Relaxed surfaces of LaCsTe4 (P4/nbm)

Miller indices refer to the conventional cell with roughly a = 7.1 Å, c = 9.4 Å. A slab's termination, or an adsorbate's site, needn't be the most stable one. Unless it was free, the lattice is the bulk crystal's, which may come from another functional.

A (001) slab (4 Cs, 4 La and 16 Te atoms), relaxed in r2SCAN+rVV10:
24
Lattice="7.0165 0 0 0 7.0165 0 0 0 35.4618" pbc="T T F"
Cs 5.262 5.262 8.493
Te 4.256 0.786 11.016
Te 6.268 2.722 11.016
Te 2.722 4.256 11.016
Te 0.786 6.268 11.016
La 1.754 1.754 12.947
La 5.262 5.262 12.965
Te 6.251 0.769 14.894
Te 4.274 2.739 14.894
Te 0.769 4.274 14.894
Te 2.739 6.251 14.894
Cs 1.754 1.754 17.731
Cs 5.262 5.262 17.731
Te 4.277 0.765 20.568
Te 6.248 2.743 20.568
Te 2.743 4.277 20.568
Te 0.765 6.248 20.568
La 1.754 1.754 22.497
La 5.262 5.262 22.515
Te 6.23 0.748 24.446
Te 4.294 2.76 24.446
Te 0.748 4.294 24.446
Te 2.76 6.23 24.446
Cs 1.754 1.754 26.969

A (001) slab (4 Cs, 4 La and 16 Te atoms), relaxed in r2SCAN+rVV10 with the first 8 atoms held:
24
Lattice="7.0165 0 0 0 7.0165 0 0 0 32.6288" pbc="T T F"
La 1.754 1.754 12.96
La 5.262 5.262 12.96
Te 6.25 0.767 14.898
Te 4.275 2.741 14.898
Te 0.767 4.275 14.898
Te 2.741 6.25 14.898
Cs 1.754 1.754 17.731
Cs 5.262 5.262 17.731
Cs 1.754 1.754 8.382
Cs 5.262 5.262 8.382
Te 4.257 0.748 10.989
Te 6.268 2.76 10.989
Te 2.76 4.257 10.989
Te 0.748 6.268 10.989
Te 4.276 0.768 20.48
Te 6.248 2.74 20.48
Te 2.74 4.276 20.48
Te 0.768 6.248 20.48
La 1.754 1.754 22.489
La 5.262 5.262 22.489
Te 6.243 0.774 24.395
Te 4.282 2.735 24.395
Te 0.774 4.282 24.395
Te 2.735 6.243 24.395

A (111) slab (6 Cs, 6 La and 24 Te atoms), relaxed in r2SCAN+rVV10 with the first 14 atoms held:
36
Lattice="9.9228 0 0 4.9614 10.7538 0 0 0 29.5854" pbc="T T F"
Cs 4.961 9.264 12.592
Cs 9.923 9.264 12.592
Te 2.481 1.524 12.937
Te 3.877 5.606 13.486
Te 11.007 5.606 13.486
Te 7.442 4.962 14.725
La 4.961 2.742 14.793
La 9.923 2.742 14.793
Te 7.442 0.523 14.861
Te 6.046 10.633 16.1
Te 8.838 10.633 16.1
Te 2.481 3.961 16.649
Cs 4.961 6.975 16.994
Cs 9.923 6.975 16.994
Te 8.231 6.935 8.28
Te 7.533 4.272 8.439
Cs 8.085 0.092 8.614
Te 5.527 7.719 9.013
Te 12.333 7.193 9.896
Te 2.432 2.771 10.413
La 4.863 5.019 10.467
La 9.958 5.069 10.473
Te 6.056 2.132 11.651
Te 8.846 2.186 11.714
Te 7.403 6.253 12.232
Te 12.443 9.986 17.353
Te 6.038 3.299 17.872
Te 8.828 3.353 17.935
La 4.926 0.415 19.113
La 10.022 0.465 19.119
Te 2.529 2.713 19.172
Te 7.513 9.046 19.69
Te 4.396 8.519 20.572
Cs 6.799 5.393 20.972
Te 7.352 1.213 21.147
Te 11.615 9.303 21.305

A (113) slab (8 Cs, 8 La and 32 Te atoms), relaxed in r2SCAN+rVV10 with the first 20 atoms held:
48
Lattice="9.9228 0 0 4.9614 17.6796 0 0 0 27.0898" pbc="T T F"
Te 2.481 3.193 11.745
Te 3.877 13.429 11.914
Te 11.007 13.429 11.914
La 4.961 16.563 12.206
La 9.923 16.563 12.206
Te 6.046 2.017 12.499
Te 8.838 2.017 12.499
Te 7.442 12.253 12.667
Te 2.481 0.842 13.252
Cs 4.961 5.635 13.545
Cs 9.923 5.635 13.545
Te 12.404 10.428 13.838
Te 12.404 16.696 14.422
Te 6.046 9.252 14.591
Te 8.838 9.252 14.591
La 4.961 12.386 14.884
La 9.923 12.386 14.884
Te 6.046 15.52 15.176
Te 8.838 15.52 15.176
Te 2.481 8.076 15.345
Cs 5.038 14.484 8.172
Te 7.54 1.236 8.449
Te 2.731 4.684 8.463
Te 10.28 6.417 9.096
Te 8.797 17.412 9.229
Te 1.084 0.172 9.277
Te 7.435 7.359 9.379
La 4.855 2.77 9.58
La 9.919 3.282 9.642
Te 12.374 16.56 9.947
Te 7.114 4.927 10.646
Cs 9.931 9.84 10.886
Cs 4.925 9.747 10.972
Te 7.483 14.601 11.142
Te 12.362 14.348 15.948
Cs 9.959 1.522 16.118
Cs 4.953 1.429 16.204
Te 7.77 6.343 16.444
Te 7.472 12.389 17.142
La 4.965 7.988 17.448
La 10.029 8.499 17.51
Te 7.45 3.91 17.71
Te 3.877 11.097 17.813
Te 11.048 11.537 17.861
Te 4.604 4.852 17.994
Te 2.23 6.586 18.626
Te 7.344 10.034 18.641
Cs 4.885 14.465 18.918

A (310) slab (10 Cs, 10 La and 40 Te atoms), relaxed in r2SCAN+rVV10:
60
Lattice="9.5409 0 0 0 22.1881 0 0 0 26.2251" pbc="T T F"
Te 8.869 10.706 7.691
Te 0.672 21.8 7.691
Te 1.747 5.125 8.323
Te 7.794 16.22 8.323
Te 1.919 10.504 8.567
Te 7.622 21.598 8.567
Cs 4.736 7.496 8.687
Cs 4.805 18.59 8.687
La 0.169 7.8 9.068
La 9.372 18.894 9.068
Te 7.56 3.145 9.178
Te 1.981 14.239 9.178
Te 7.586 5.681 10.329
Te 1.955 16.775 10.329
Cs 4.695 1.223 10.734
Cs 4.846 12.317 10.734
La 9.446 1.091 10.826
Te 1.828 3.911 10.832
Te 7.62 9.489 10.764
La 0.095 12.185 10.826
Te 7.713 15.005 10.832
Te 1.921 20.583 10.764
Te 2.026 7.605 11.621
Te 7.515 18.699 11.621
Te 1.953 10.156 12.737
Te 7.588 21.25 12.737
Te 7.511 2.776 12.881
Te 2.03 13.871 12.881
Cs 4.818 5.547 13.113
La 9.427 5.547 13.113
La 0.114 16.641 13.113
Cs 4.723 16.641 13.113
Te 7.511 8.318 13.345
Te 2.03 19.412 13.345
Te 1.953 0.938 13.488
Te 7.588 12.032 13.488
Te 2.026 3.489 14.604
Te 7.515 14.583 14.604
Te 1.828 7.183 15.393
La 9.446 10.003 15.399
Te 7.713 18.277 15.393
La 0.095 21.097 15.399
Te 7.62 1.605 15.461
Cs 4.695 9.871 15.491
Te 1.921 12.699 15.461
Cs 4.846 20.965 15.491
Te 7.586 5.413 15.896
Te 1.955 16.507 15.896
Te 7.56 7.949 17.047
Te 1.981 19.043 17.047
La 0.169 3.294 17.158
La 9.372 14.388 17.158
Cs 4.736 3.598 17.538
Cs 4.805 14.692 17.538
Te 1.919 0.59 17.658
Te 7.622 11.684 17.658
Te 1.747 5.969 17.903
Te 7.794 17.063 17.903
Te 8.869 0.388 18.534
Te 0.672 11.482 18.534
